Relaxed structures from a DFT study of a vacancy on an inner site of N in free-standing monolayer MoSi2N4

They can include metastable forms and reference structures, such as a clean host or a free molecule. Learned potentials proposed many of the starting structures, and made any amorphous part.

A slab (Mo36N143Si72, net moment 1 μB), relaxed in HSE06:
251
Lattice="17.2989 0 0 -8.6494 14.9813 0 0 0 23" pbc="T T F"
N 1.443 0.832 7.707
N 4.326 0.832 7.726
N 7.208 0.833 7.731
N 10.091 0.833 7.732
N 12.973 0.832 7.727
N 15.856 0.832 7.708
N 0 3.331 7.707
N 2.885 3.331 7.719
N 5.766 3.33 7.732
N 8.649 3.33 7.733
N 11.532 3.33 7.732
N 14.414 3.33 7.72
N -1.442 5.827 7.726
N 1.442 5.827 7.726
N 4.325 5.826 7.732
N 7.208 5.826 7.733
N 10.091 5.826 7.733
N 12.973 5.826 7.732
N -2.884 8.322 7.731
N 0 8.322 7.73
N 2.884 8.322 7.731
N 5.767 8.323 7.733
N 8.649 8.323 7.733
N 11.532 8.323 7.733
N -4.326 10.82 7.731
N -1.442 10.82 7.73
N 1.442 10.82 7.73
N 4.325 10.82 7.731
N 7.208 10.819 7.732
N 10.09 10.819 7.732
N -5.766 13.316 7.726
N -2.884 13.317 7.731
N 0 13.317 7.731
N 2.884 13.317 7.731
N 5.766 13.316 7.727
N 8.649 13.314 7.719
Si 0 1.665 8.204
Si 2.881 1.665 8.211
Si 5.766 1.665 8.228
Si 8.649 1.665 8.229
Si 11.533 1.665 8.228
Si 14.417 1.665 8.211
Si -1.441 4.16 8.211
Si 1.441 4.16 8.211
Si 4.325 4.162 8.228
Si 7.208 4.162 8.23
Si 10.091 4.162 8.23
Si 12.974 4.162 8.228
Si -2.884 6.658 8.228
Si 0 6.658 8.226
Si 2.883 6.658 8.228
Si 5.767 6.658 8.23
Si 8.649 6.658 8.23
Si 11.532 6.658 8.23
Si -4.325 9.155 8.229
Si -1.442 9.155 8.227
Si 1.442 9.155 8.227
Si 4.325 9.155 8.229
Si 7.208 9.155 8.23
Si 10.091 9.155 8.23
Si -5.767 11.652 8.228
Si -2.884 11.652 8.227
Si 0 11.652 8.227
Si 2.884 11.652 8.227
Si 5.767 11.652 8.228
Si 8.649 11.652 8.228
Si -4.325 14.149 8.226
Si -1.442 14.149 8.227
Si 1.442 14.149 8.228
Si 4.325 14.15 8.227
Si -7.209 14.151 8.21
Si 7.209 14.151 8.211
N 0 1.665 9.934
N 2.87 1.675 9.947
N 14.428 1.674 9.947
N -1.444 4.145 9.947
N 1.444 4.145 9.946
N -7.223 14.155 9.946
N 7.223 14.155 9.947
N 5.761 1.666 9.962
N 8.649 1.665 9.963
N 11.537 1.666 9.962
N 4.321 4.159 9.963
N 7.206 4.161 9.964
N 10.093 4.161 9.964
N 12.978 4.159 9.964
N -2.882 6.654 9.962
N 0 6.651 9.96
N 2.882 6.654 9.962
N 5.766 6.657 9.964
N 8.649 6.658 9.964
N 11.533 6.657 9.964
N -4.325 9.155 9.963
N -1.442 9.153 9.961
N 1.442 9.153 9.961
N 4.325 9.155 9.963
N 7.209 9.157 9.964
N 10.09 9.157 9.964
N -5.77 11.656 9.962
N -2.885 11.653 9.961
N 0 11.652 9.961
N 2.885 11.653 9.961
N 5.769 11.656 9.962
N 8.649 11.657 9.963
N -4.331 14.153 9.96
N -1.443 14.15 9.961
N 1.443 14.15 9.962
N 4.331 14.153 9.961
Mo 0 0.02 11.161
Mo 2.867 0.009 11.187
Mo 5.762 0.002 11.19
Mo 8.649 0.001 11.192
Mo 11.537 0.002 11.191
Mo 14.432 0.01 11.188
Mo -1.425 2.487 11.161
Mo 1.424 2.487 11.161
Mo 4.315 2.497 11.194
Mo 7.205 2.496 11.193
Mo 10.093 2.496 11.193
Mo 12.984 2.497 11.194
Mo -2.879 4.985 11.194
Mo 0 4.975 11.187
Mo 2.878 4.985 11.194
Mo 5.763 4.992 11.195
Mo 8.649 4.993 11.195
Mo 11.536 4.992 11.195
Mo -4.323 7.489 11.193
Mo -1.441 7.486 11.19
Mo 1.441 7.486 11.19
Mo 4.323 7.489 11.193
Mo 7.207 7.491 11.195
Mo 10.091 7.491 11.195
Mo -5.767 9.99 11.193
Mo -2.884 9.987 11.192
Mo 0 9.986 11.191
Mo 2.884 9.987 11.192
Mo 5.767 9.99 11.193
Mo 8.649 9.991 11.195
Mo -7.213 12.493 11.194
Mo -4.329 12.487 11.19
Mo -1.443 12.485 11.191
Mo 1.443 12.485 11.191
Mo 4.329 12.487 11.191
Mo 7.213 12.493 11.194
N 2.834 1.661 12.42
N 5.761 1.664 12.421
N 8.649 1.664 12.423
N 11.537 1.664 12.422
N 14.465 1.661 12.421
N -1.414 4.121 12.42
N 1.413 4.121 12.42
N 4.318 4.158 12.426
N 7.206 4.16 12.425
N 10.093 4.16 12.425
N 12.98 4.158 12.427
N 0 6.648 12.416
N -2.88 6.654 12.421
N 2.88 6.654 12.421
N 5.764 6.658 12.425
N 8.649 6.658 12.426
N 11.535 6.658 12.425
N -4.324 9.155 12.423
N -1.441 9.153 12.421
N 1.441 9.153 12.421
N 4.324 9.155 12.423
N 7.207 9.157 12.425
N 10.091 9.157 12.425
N -5.768 11.657 12.421
N -2.885 11.654 12.421
N 0 11.652 12.421
N 2.885 11.654 12.421
N 5.768 11.657 12.421
N 8.649 11.66 12.426
N -7.229 14.194 12.42
N -4.334 14.154 12.416
N -1.444 14.15 12.421
N 1.444 14.15 12.421
N 4.334 14.154 12.416
N 7.23 14.194 12.42
Si 2.852 1.665 14.156
Si 5.759 1.665 14.155
Si 8.649 1.664 14.158
Si 11.54 1.665 14.156
Si 14.446 1.665 14.157
Si -1.426 4.135 14.156
Si 1.426 4.135 14.156
Si 4.319 4.158 14.161
Si 7.206 4.16 14.16
Si 10.093 4.16 14.16
Si 12.98 4.158 14.161
Si 0 6.648 14.15
Si -2.88 6.652 14.155
Si 2.879 6.652 14.155
Si 5.764 6.657 14.16
Si 8.649 6.658 14.16
Si 11.534 6.657 14.16
Si -4.324 9.155 14.158
Si -1.441 9.152 14.156
Si 1.441 9.152 14.156
Si 4.324 9.155 14.158
Si 7.208 9.157 14.16
Si 10.091 9.157 14.16
Si -5.77 11.659 14.155
Si -2.886 11.654 14.156
Si 0 11.652 14.156
Si 2.886 11.654 14.156
Si 5.77 11.659 14.155
Si 8.649 11.659 14.161
Si -7.223 14.176 14.156
Si -4.334 14.154 14.151
Si -1.445 14.15 14.156
Si 1.444 14.15 14.156
Si 4.334 14.154 14.152
Si 7.223 14.176 14.156
N 4.312 0.838 14.639
N 12.987 0.838 14.64
N -1.441 5.812 14.639
N 1.44 5.812 14.639
N 0 8.316 14.649
N -5.778 13.325 14.639
N -2.89 13.32 14.649
N 2.889 13.32 14.649
N 5.777 13.325 14.64
N 1.441 0.833 14.721
N 7.204 0.834 14.652
N 10.094 0.834 14.653
N 15.857 0.833 14.723
N 0 3.329 14.721
N 2.876 3.325 14.656
N 5.763 3.329 14.655
N 8.649 3.329 14.656
N 11.536 3.329 14.656
N 14.422 3.325 14.657
N 4.322 5.823 14.655
N 7.207 5.826 14.656
N 10.092 5.826 14.656
N 12.976 5.823 14.655
N -2.883 8.319 14.652
N 2.883 8.319 14.652
N 5.766 8.323 14.655
N 8.649 8.324 14.656
N 11.533 8.323 14.655
N -4.328 10.822 14.652
N -1.443 10.819 14.651
N 1.443 10.819 14.651
N 4.328 10.822 14.652
N 7.209 10.823 14.655
N 10.09 10.823 14.655
N 0 13.318 14.651
N 8.649 13.325 14.656
Si 0 1.664 15.293

A slab (Mo36N143Si72, charge -1, net moment 2 μB), relaxed in r2SCAN+rVV10:
251
Lattice="17.3378 0 0 -8.6689 15.015 0 0 0 23" pbc="T T F"
N 1.439 0.838 8.046
N 4.334 0.834 8.019
N 7.224 0.833 8.018
N 10.113 0.833 8.018
N 13.004 0.834 8.02
N 15.899 0.838 8.046
N 0 3.33 8.045
N 2.889 3.336 8.026
N 5.779 3.336 8.018
N 8.669 3.336 8.018
N 11.558 3.336 8.018
N 14.449 3.336 8.026
N -1.444 5.839 8.02
N 1.444 5.839 8.019
N 4.334 5.84 8.018
N 7.224 5.839 8.018
N 10.114 5.839 8.019
N 13.004 5.84 8.018
N -2.889 8.343 8.018
N 0 8.342 8.02
N 2.889 8.343 8.018
N 5.778 8.342 8.018
N 8.669 8.342 8.019
N 11.559 8.342 8.018
N -4.333 10.844 8.018
N -1.445 10.844 8.019
N 1.444 10.844 8.019
N 4.333 10.844 8.018
N 7.223 10.844 8.018
N 10.114 10.844 8.018
N -5.78 13.347 8.02
N -2.89 13.347 8.02
N 0 13.346 8.019
N 2.889 13.347 8.02
N 5.779 13.347 8.019
N 8.669 13.347 8.026
Si 2.887 1.668 8.535
Si 5.778 1.667 8.521
Si 8.669 1.667 8.52
Si 11.56 1.667 8.521
Si 14.45 1.668 8.535
Si -1.443 4.169 8.535
Si 1.443 4.169 8.535
Si 4.333 4.17 8.522
Si 7.223 4.17 8.521
Si 10.114 4.17 8.521
Si 13.005 4.17 8.523
Si -2.888 6.673 8.521
Si 0 6.672 8.525
Si 2.888 6.673 8.521
Si 5.778 6.673 8.521
Si 8.669 6.673 8.52
Si 11.559 6.673 8.521
Si -4.334 9.176 8.521
Si -1.445 9.176 8.522
Si 1.444 9.176 8.522
Si 4.333 9.176 8.52
Si 7.223 9.177 8.521
Si 10.114 9.177 8.521
Si -5.779 11.68 8.521
Si -2.89 11.679 8.522
Si 0 11.678 8.522
Si 2.889 11.679 8.522
Si 5.778 11.68 8.521
Si 8.669 11.68 8.523
Si -7.225 14.183 8.535
Si -4.336 14.182 8.524
Si -1.445 14.181 8.522
Si 1.445 14.181 8.522
Si 4.336 14.182 8.524
Si 7.224 14.183 8.535
Si 0 1.668 8.586
N 0 1.668 10.319
N 2.897 1.659 10.26
N 5.784 1.665 10.252
N 8.669 1.667 10.253
N 11.553 1.665 10.252
N 14.441 1.659 10.26
N -1.441 4.182 10.26
N 1.44 4.182 10.26
N 4.337 4.173 10.252
N 7.225 4.17 10.252
N 10.112 4.17 10.252
N 13 4.172 10.253
N -2.89 6.679 10.252
N 0 6.676 10.256
N 2.889 6.679 10.252
N 5.779 6.675 10.252
N 8.669 6.673 10.252
N 11.558 6.675 10.252
N -4.333 9.177 10.253
N -1.444 9.178 10.254
N 1.444 9.178 10.254
N 4.333 9.177 10.253
N 7.223 9.175 10.252
N 10.115 9.175 10.252
N -5.774 11.675 10.252
N -2.888 11.678 10.254
N 0 11.678 10.254
N 2.887 11.678 10.254
N 5.774 11.676 10.252
N 8.669 11.675 10.252
N -7.212 14.179 10.26
N -4.333 14.18 10.256
N -1.444 14.179 10.254
N 1.443 14.179 10.254
N 4.332 14.18 10.256
N 7.212 14.179 10.26
Mo 2.891 -0.001 11.505
Mo 8.669 -0.001 11.499
Mo 14.446 -0.001 11.505
Mo 1.465 2.514 11.526
Mo 4.342 2.502 11.496
Mo 7.226 2.501 11.498
Mo 10.112 2.501 11.498
Mo 12.996 2.502 11.496
Mo 15.873 2.514 11.527
Mo -2.893 5.012 11.496
Mo 0 5.007 11.505
Mo 2.892 5.012 11.496
Mo 5.781 5.006 11.496
Mo 8.669 5.005 11.497
Mo 11.557 5.006 11.496
Mo -4.335 7.51 11.498
Mo -1.445 7.51 11.5
Mo 1.444 7.51 11.5
Mo 4.334 7.51 11.498
Mo 7.224 7.507 11.497
Mo 10.114 7.507 11.497
Mo -5.778 10.009 11.498
Mo -2.889 10.011 11.499
Mo 0 10.011 11.499
Mo 2.888 10.011 11.499
Mo 5.777 10.009 11.498
Mo 8.669 10.008 11.496
Mo -7.22 12.506 11.496
Mo -4.332 12.512 11.5
Mo -1.444 12.512 11.499
Mo 1.444 12.512 11.499
Mo 4.331 12.512 11.5
Mo 7.219 12.506 11.496
Mo -2.888 15.013 11.5
Mo 2.887 15.013 11.5
Mo 8.669 14.992 11.526
N 2.918 1.674 12.738
N 5.784 1.667 12.744
N 8.669 1.667 12.744
N 11.554 1.667 12.744
N 14.419 1.674 12.739
N -1.464 4.193 12.739
N 1.464 4.193 12.739
N 4.339 4.174 12.74
N 7.225 4.171 12.741
N 10.112 4.171 12.741
N 12.998 4.173 12.74
N -2.891 6.678 12.744
N 0 6.677 12.747
N 2.89 6.678 12.744
N 5.78 6.674 12.741
N 8.669 6.673 12.741
N 11.558 6.674 12.741
N -4.334 9.176 12.744
N -1.445 9.178 12.745
N 1.444 9.178 12.745
N 4.333 9.176 12.744
N 7.223 9.175 12.741
N 10.114 9.175 12.741
N -5.776 11.675 12.744
N -2.888 11.678 12.745
N 0 11.678 12.745
N 2.887 11.678 12.745
N 5.775 11.675 12.744
N 8.669 11.673 12.74
N -7.215 14.153 12.738
N -4.331 14.179 12.747
N -1.444 14.179 12.745
N 1.443 14.179 12.745
N 4.33 14.179 12.747
N 7.214 14.153 12.739
Si -0.002 1.668 14.065
Si 2.875 1.668 14.466
Si 5.773 1.667 14.477
Si 8.669 1.667 14.476
Si 11.564 1.667 14.477
Si 14.461 1.668 14.466
Si -1.438 4.158 14.466
Si 1.437 4.159 14.466
Si 4.33 4.169 14.472
Si 7.222 4.17 14.474
Si 10.115 4.17 14.474
Si 13.006 4.168 14.472
Si -2.886 6.668 14.477
Si 0 6.667 14.479
Si 2.885 6.668 14.477
Si 5.777 6.673 14.474
Si 8.669 6.673 14.473
Si 11.56 6.673 14.474
Si -4.334 9.176 14.476
Si -1.444 9.175 14.478
Si 1.444 9.174 14.478
Si 4.333 9.176 14.476
Si 7.223 9.177 14.473
Si 10.114 9.177 14.474
Si -5.782 11.684 14.477
Si -2.891 11.68 14.478
Si 0 11.678 14.478
Si 2.89 11.68 14.478
Si 5.781 11.684 14.477
Si 8.668 11.682 14.472
Si -7.232 14.193 14.466
Si -4.34 14.184 14.479
Si -1.447 14.181 14.478
Si 1.446 14.181 14.478
Si 4.339 14.184 14.479
Si 7.23 14.193 14.466
N 1.406 0.856 14.868
N 15.93 0.856 14.87
N 0 3.293 14.869
N 4.328 0.835 14.982
N 7.222 0.834 14.978
N 10.115 0.834 14.978
N 13.009 0.835 14.982
N 2.89 3.337 14.971
N 5.779 3.337 14.975
N 8.669 3.336 14.976
N 11.558 3.337 14.975
N 14.446 3.337 14.972
N -1.443 5.833 14.982
N 1.443 5.833 14.982
N 4.334 5.839 14.975
N 7.224 5.839 14.975
N 10.113 5.839 14.974
N 13.003 5.839 14.975
N -2.889 8.341 14.978
N 0 8.341 14.98
N 2.889 8.341 14.978
N 5.779 8.342 14.976
N 8.669 8.342 14.974
N 11.558 8.342 14.976
N -4.335 10.845 14.978
N -1.445 10.844 14.979
N 1.444 10.844 14.979
N 4.335 10.845 14.978
N 7.224 10.844 14.975
N 10.113 10.844 14.975
N -2.891 13.347 14.98
N 0 13.347 14.979
N 2.89 13.347 14.98
N 8.668 13.346 14.971
N -5.784 13.351 14.982
N 5.783 13.351 14.982

A slab (Mo36N143Si72, charge -1), relaxed in r2SCAN+rVV10:
251
Lattice="17.3378 0 0 -8.6689 15.015 0 0 0 23" pbc="T T F"
N 1.443 0.842 8.039
N 4.338 0.835 8.01
N 7.228 0.833 8.012
N 10.115 0.833 8.015
N 13.005 0.835 8.017
N 15.901 0.842 8.039
N 0.004 3.334 8.036
N 2.893 3.34 8.018
N 5.783 3.337 8.011
N 8.671 3.336 8.014
N 11.56 3.336 8.016
N 14.451 3.34 8.018
N -1.443 5.84 8.014
N 1.447 5.843 8.009
N 4.337 5.843 8.011
N 7.226 5.841 8.015
N 10.114 5.84 8.016
N 13.003 5.84 8.016
N -2.89 8.343 8.016
N 0 8.343 8.017
N 2.891 8.347 8.013
N 5.781 8.346 8.016
N 8.669 8.345 8.017
N 11.558 8.344 8.017
N -4.336 10.847 8.019
N -1.446 10.845 8.017
N 1.445 10.846 8.016
N 4.336 10.849 8.017
N 7.225 10.849 8.02
N 10.113 10.848 8.02
N -2.89 13.347 8.017
N 0.001 13.346 8.016
N 2.891 13.348 8.017
N -5.781 13.352 8.021
N 5.783 13.352 8.024
N 8.672 13.352 8.024
Si 2.893 1.672 8.525
Si 5.781 1.668 8.514
Si 8.67 1.667 8.517
Si 11.559 1.668 8.519
Si 14.451 1.673 8.519
Si -1.439 4.171 8.535
Si 1.447 4.174 8.529
Si 4.337 4.173 8.516
Si 7.226 4.171 8.516
Si 10.115 4.171 8.518
Si 13.006 4.171 8.519
Si -2.887 6.672 8.518
Si 0.001 6.672 8.519
Si 2.89 6.676 8.514
Si 5.78 6.676 8.517
Si 8.67 6.675 8.518
Si 11.56 6.674 8.518
Si -4.335 9.178 8.519
Si -1.445 9.176 8.519
Si 1.445 9.177 8.518
Si 4.335 9.179 8.518
Si 7.225 9.18 8.52
Si 10.114 9.18 8.52
Si -5.781 11.685 8.522
Si -2.891 11.68 8.52
Si -0.001 11.678 8.519
Si 2.89 11.68 8.519
Si 5.781 11.683 8.523
Si 8.67 11.686 8.523
Si -7.223 14.191 8.54
Si -4.335 14.185 8.521
Si -1.445 14.181 8.518
Si 1.445 14.18 8.518
Si 4.335 14.183 8.522
Si 7.229 14.188 8.527
Si 0.005 1.675 8.575
N 2.915 1.656 10.25
N 5.791 1.665 10.245
N 8.671 1.666 10.249
N 14.437 1.671 10.249
N 4.345 4.176 10.244
N 7.229 4.171 10.248
N 10.114 4.17 10.249
N 13.001 4.169 10.25
N -2.889 6.672 10.249
N 2.893 6.683 10.244
N 5.782 6.679 10.248
N 8.671 6.676 10.25
N 11.559 6.675 10.25
N 1.444 9.178 10.25
N 4.335 9.18 10.25
N -1.444 14.178 10.25
N 0.003 1.676 10.308
N 11.551 1.664 10.25
N -1.438 4.168 10.255
N 1.443 4.194 10.251
N 0 6.671 10.25
N -4.335 9.178 10.251
N -1.446 9.175 10.251
N 7.224 9.18 10.251
N 10.113 9.18 10.251
N -5.782 11.684 10.253
N -2.891 11.678 10.252
N -0.001 11.677 10.251
N 2.887 11.678 10.252
N 5.776 11.68 10.254
N 8.667 11.685 10.255
N -7.232 14.196 10.263
N -4.335 14.181 10.252
N 1.442 14.178 10.251
N 4.328 14.178 10.253
N 7.233 14.184 10.259
Mo 2.891 0.012 11.499
Mo 17.286 0.023 11.545
Mo 15.852 2.45 11.521
Mo 1.491 2.509 11.506
Mo 4.353 2.502 11.488
Mo 7.229 2.502 11.494
Mo 10.112 2.5 11.496
Mo 12.991 2.497 11.497
Mo 0.007 4.995 11.495
Mo 2.898 5.015 11.485
Mo 5.785 5.008 11.49
Mo 8.671 5.006 11.493
Mo 11.558 5.005 11.494
Mo 14.449 4.999 11.49
Mo -4.334 7.507 11.494
Mo -1.443 7.504 11.494
Mo 1.444 7.508 11.493
Mo 4.336 7.512 11.493
Mo 7.226 7.511 11.494
Mo 10.114 7.51 11.494
Mo -5.78 10.014 11.496
Mo -2.89 10.01 11.496
Mo -0.001 10.009 11.495
Mo 2.888 10.01 11.496
Mo 5.778 10.012 11.497
Mo 8.668 10.014 11.497
Mo -7.23 12.523 11.497
Mo -4.336 12.516 11.497
Mo -1.446 12.511 11.496
Mo 1.442 12.51 11.497
Mo 4.33 12.511 11.499
Mo 7.219 12.515 11.502
Mo -2.887 15.013 11.495
Mo -0.001 15.013 11.496
Mo 2.884 15.012 11.498
Mo 5.768 15.012 11.503
N 2.936 1.671 12.732
N 5.789 1.666 12.74
N 8.669 1.666 12.741
N 11.55 1.664 12.744
N -1.464 4.156 12.722
N 1.473 4.194 12.722
N 4.343 4.175 12.731
N 7.227 4.172 12.737
N 10.113 4.171 12.739
N 13 4.171 12.737
N -2.889 6.67 12.737
N -0.001 6.669 12.738
N 2.892 6.679 12.738
N 5.782 6.676 12.737
N 8.67 6.675 12.738
N 11.558 6.674 12.738
N -4.335 9.176 12.74
N -1.446 9.174 12.739
N 1.443 9.175 12.74
N 4.333 9.177 12.741
N 7.224 9.178 12.74
N 10.113 9.178 12.74
N -5.782 11.682 12.74
N -2.89 11.677 12.74
N -0.002 11.676 12.741
N 2.886 11.676 12.742
N 5.774 11.678 12.745
N 8.668 11.679 12.743
N -7.241 14.18 12.736
N -4.335 14.181 12.742
N -1.445 14.178 12.741
N 1.441 14.177 12.743
N 4.326 14.176 12.749
N 14.41 1.655 12.751
N 7.2 14.168 12.755
Si 0.029 1.679 14.079
Si 1.442 4.154 14.443
Si 2.876 1.667 14.454
Si 5.772 1.665 14.473
Si 8.668 1.665 14.473
Si 11.564 1.664 14.479
Si 14.467 1.658 14.48
Si -1.445 4.153 14.451
Si 4.331 4.167 14.463
Si 7.222 4.168 14.469
Si 10.114 4.168 14.471
Si 13.005 4.165 14.47
Si -2.887 6.665 14.469
Si 0 6.66 14.469
Si 2.884 6.666 14.47
Si 5.776 6.671 14.469
Si 8.668 6.672 14.47
Si 11.559 6.671 14.471
Si -4.335 9.174 14.472
Si -1.446 9.17 14.472
Si 1.442 9.17 14.473
Si 4.332 9.174 14.473
Si 7.222 9.176 14.473
Si 10.113 9.177 14.472
Si -5.783 11.682 14.473
Si -2.893 11.677 14.473
Si -0.003 11.675 14.474
Si 2.887 11.676 14.476
Si 5.779 11.684 14.48
Si 8.666 11.682 14.475
Si -7.234 14.189 14.468
Si -4.341 14.184 14.474
Si -1.449 14.179 14.474
Si 1.443 14.178 14.476
Si 4.335 14.181 14.483
Si 7.226 14.2 14.486
N 1.413 0.845 14.88
N 15.941 0.859 14.894
N -0.004 3.298 14.854
N 4.329 0.834 14.98
N 7.223 0.832 14.975
N 10.113 0.831 14.976
N 13.006 0.831 14.99
N 2.89 3.334 14.961
N 5.779 3.335 14.97
N 8.668 3.335 14.972
N 11.557 3.334 14.973
N 14.444 3.332 14.969
N -1.445 5.826 14.966
N 1.442 5.828 14.971
N 4.334 5.837 14.969
N 7.223 5.838 14.97
N 10.113 5.837 14.971
N 13.002 5.836 14.971
N -2.891 8.336 14.972
N -0.002 8.334 14.972
N 2.888 8.338 14.974
N 5.778 8.34 14.973
N 8.668 8.341 14.972
N 11.557 8.34 14.972
N -4.338 10.843 14.973
N -1.448 10.84 14.974
N 1.442 10.84 14.975
N 4.333 10.843 14.976
N 7.222 10.843 14.976
N 10.112 10.843 14.974
N -5.786 13.349 14.974
N -2.893 13.345 14.975
N -0.003 13.343 14.976
N 2.886 13.343 14.978
N 5.778 13.35 14.991
N 8.665 13.344 14.976
